Relaxed structures: P63/mmc La(0001) on R-3 SbI3(0001)

4 cells of La(0001) on 1 of SbI3(0001), with [2-1-10] along [1-210]; the film is strained by −0.9% and −0.9% in the plane and +1.3% along its normal. The learned potential PET-MAD placed the film on the substrate, for up to three pairs of terminations. DFT then relaxed up to 6 Å on each side of the interface, with the rest of the substrate held and the rest of the film rigid, and the same atoms of each slab alone.

The interface (18 I, 16 La and 6 Sb atoms), relaxed in r2SCAN+rVV10:
40
Lattice="7.4315 0 0 -3.7157 6.4359 0 0 0 43.2" pbc="T T F"
I 1.218 2.159 6.787
I -2.451 4.308 6.786
I 1.245 6.409 6.787
Sb 0.004 4.295 8.529
Sb 0.005 0.001 8.568
I -1.205 2.13 10.313
I 2.479 4.321 10.311
I -1.262 6.42 10.317
I 4.919 0.023 13.652
I 1.276 2.164 13.652
I 4.952 4.249 13.652
Sb 3.716 2.145 15.395
Sb 0 4.291 15.456
I -1.237 2.187 17.198
I 2.44 4.271 17.198
I -1.203 6.413 17.198
I 1.224 2.439 20.476
I -2.329 4.48 20.485
I 4.851 0.171 20.692
Sb 4.717 2.506 22.351
Sb -0.158 1.144 22.455
I 1.382 2.7 24.699
I -2.172 4.87 24.853
I 4.964 0.177 25.124
La 2.141 0.956 27.301
La -0.005 4.14 27.357
La 3.598 4.432 27.53
La 5.843 1.209 27.924
La -1.884 5.211 30.432
La 0.189 2.03 30.506
La 3.7 2.124 30.546
La 1.771 5.256 30.572
La 1.887 0.925 33.577
La 5.603 0.925 33.577
La 0.029 4.143 33.577
La 3.745 4.143 33.577
La 1.882 3.073 36.372
La 5.598 3.073 36.372
La 0.024 6.291 36.372
La 3.74 6.291 36.372

The slab of R-3 SbI3(0001) alone (18 I and 6 Sb atoms), relaxed in r2SCAN+rVV10:
24
Lattice="7.4315 0 0 -3.7157 6.4359 0 0 0 30.72" pbc="T T F"
I 1.218 2.159 6.718
I -2.451 4.308 6.717
I 1.245 6.409 6.718
Sb 0.005 0.001 8.499
Sb 0.004 4.295 8.46
I -1.205 2.13 10.244
I 2.479 4.321 10.242
I -1.262 6.42 10.248
I 4.919 0.023 13.583
I 1.276 2.164 13.583
I 4.952 4.249 13.583
Sb 3.716 2.145 15.326
Sb 0 4.291 15.386
I -1.237 2.187 17.129
I 2.44 4.271 17.129
I -1.203 6.413 17.129
I 4.977 0.012 20.468
I 1.232 2.116 20.471
I 4.928 4.307 20.47
Sb 7.429 0.001 22.215
Sb 3.713 2.143 22.25
I 2.468 0.032 23.998
I 6.159 2.122 24.003
I 2.505 4.274 23.997

The strained slab of P63/mmc La(0001) alone (16 La atoms), relaxed in r2SCAN+rVV10:
16
Lattice="7.4315 0 0 -3.7157 6.4359 0 0 0 22.4" pbc="T T F"
La 1.719 1.115 6.886
La 5.43 1.081 6.891
La -0.076 4.256 6.881
La 3.552 4.269 6.876
La -1.986 5.377 9.666
La -0.157 2.157 9.767
La 3.562 2.177 9.752
La 1.722 5.4 9.761
La 1.707 1.119 12.831
La 5.423 1.119 12.831
La -0.15 4.337 12.831
La 3.565 4.337 12.831
La 3.56 0.05 15.627
La 7.276 0.05 15.627
La 1.703 3.268 15.627
La 5.418 3.268 15.627
